Relaxed surfaces of Ni6Zn3Ga2Ir (P1)

Miller indices refer to the conventional cell with roughly a = 5.0 Å, b = 5.3 Å, c = 6.3 Å, alpha = 90.0°, beta = 84.3°, gamma = 122.0°. A slab's termination, or an adsorbate's site, needn't be the most stable one. Unless it was free, the lattice is the bulk crystal's, which may come from another functional.

A (001) slab (4 Ga, 2 Ir, 12 Ni and 6 Zn atoms), relaxed in r2SCAN with the first 8 atoms held:
24
Lattice="5.0175 0 0 -2.098 4.5734 0 0 0 24.7279" pbc="T T F"
Ga -0.78 3.683 11.216
Ni 0.292 1.398 11.322
Zn 2.838 1.445 11.264
Ni 1.733 3.745 11.362
Ir 1.933 0.313 13.366
Zn 0.901 2.613 13.415
Ni 3.422 2.636 13.368
Ga 4.444 0.337 13.483
Zn 0.057 3.186 7.023
Ga 3.601 0.882 7.114
Ir 1.089 0.89 7.314
Ni 2.576 3.185 7.306
Ni -1.029 2.262 9.226
Ni 2.497 0.024 9.275
Zn 1.448 2.376 9.329
Ni 2.878 4.552 9.316
Ni -0.221 1.741 15.476
Zn 2.314 1.779 15.458
Ni -1.309 4.005 15.479
Ni 1.195 4.036 15.515
Ni 1.133 0.86 17.388
Ni 2.571 3.148 17.43
Ga 0.055 3.151 17.532
Zn 3.651 0.859 17.602

A (201) slab (10 Ga, 5 Ir, 30 Ni and 15 Zn atoms), relaxed in r2SCAN with the first 12 atoms held:
60
Lattice="5.4259 0 0 2.6724 12.6268 0 0 0 22.9207" pbc="T T F"
Ni 4.089 2.162 11.317
Ga 2.658 8.326 11.32
Ni 1.335 2.114 11.357
Zn 5.444 8.369 11.353
Zn 2.767 0.024 11.483
Ni 5.387 0.025 11.487
Ni 1.338 6.295 11.521
Ni 4.045 6.333 11.477
Zn 2.687 4.197 11.603
Ga 5.401 4.267 11.597
Ir 4.003 10.464 11.587
Ni 6.762 10.465 11.593
Zn 2.727 9.062 7.115
Ga 5.401 9.06 7.145
Zn 5.472 0.722 7.184
Zn 5.448 4.915 7.256
Ga 2.67 4.996 7.304
Ni 2.725 0.691 7.414
Ni 1.422 2.843 7.378
Ni 4.02 2.827 7.374
Ni 6.77 7.032 7.439
Ni 4.07 7.017 7.486
Ni 4.044 11.185 7.485
Ir 6.739 11.186 7.472
Ga 2.691 2.375 9.342
Zn 5.46 2.42 9.309
Ni 4.019 8.793 9.287
Ni 6.789 8.827 9.254
Ni 1.339 0.36 9.416
Ni 4.1 0.388 9.386
Ni 2.655 6.701 9.44
Zn 5.466 6.697 9.441
Ni 1.353 4.55 9.488
Ir 4.035 4.561 9.458
Ga 2.674 10.93 9.511
Zn 5.383 10.876 9.523
Ga 5.392 1.647 13.384
Zn 2.742 1.683 13.389
Ni 4.061 8.072 13.43
Zn 2.73 5.982 13.545
Ni 5.365 5.963 13.544
Ni 6.738 8.026 13.471
Ga 5.381 10.195 13.638
Ni 6.762 12.232 13.588
Ni 4.001 12.255 13.565
Ir 1.307 3.772 13.688
Ni 4.068 3.763 13.671
Zn 2.662 10.135 13.661
Ni 1.375 1.412 15.38
Ni 4.027 1.393 15.417
Ni 1.321 5.546 15.538
Ni 4.047 5.524 15.531
Ni 5.358 11.924 15.549
Ga 5.379 7.574 15.608
Ni 4.031 9.738 15.622
Ir 6.688 9.73 15.639
Zn 2.713 7.619 15.713
Ga 2.719 3.473 15.832
Zn 2.704 11.934 15.762
Zn 5.366 3.435 15.874
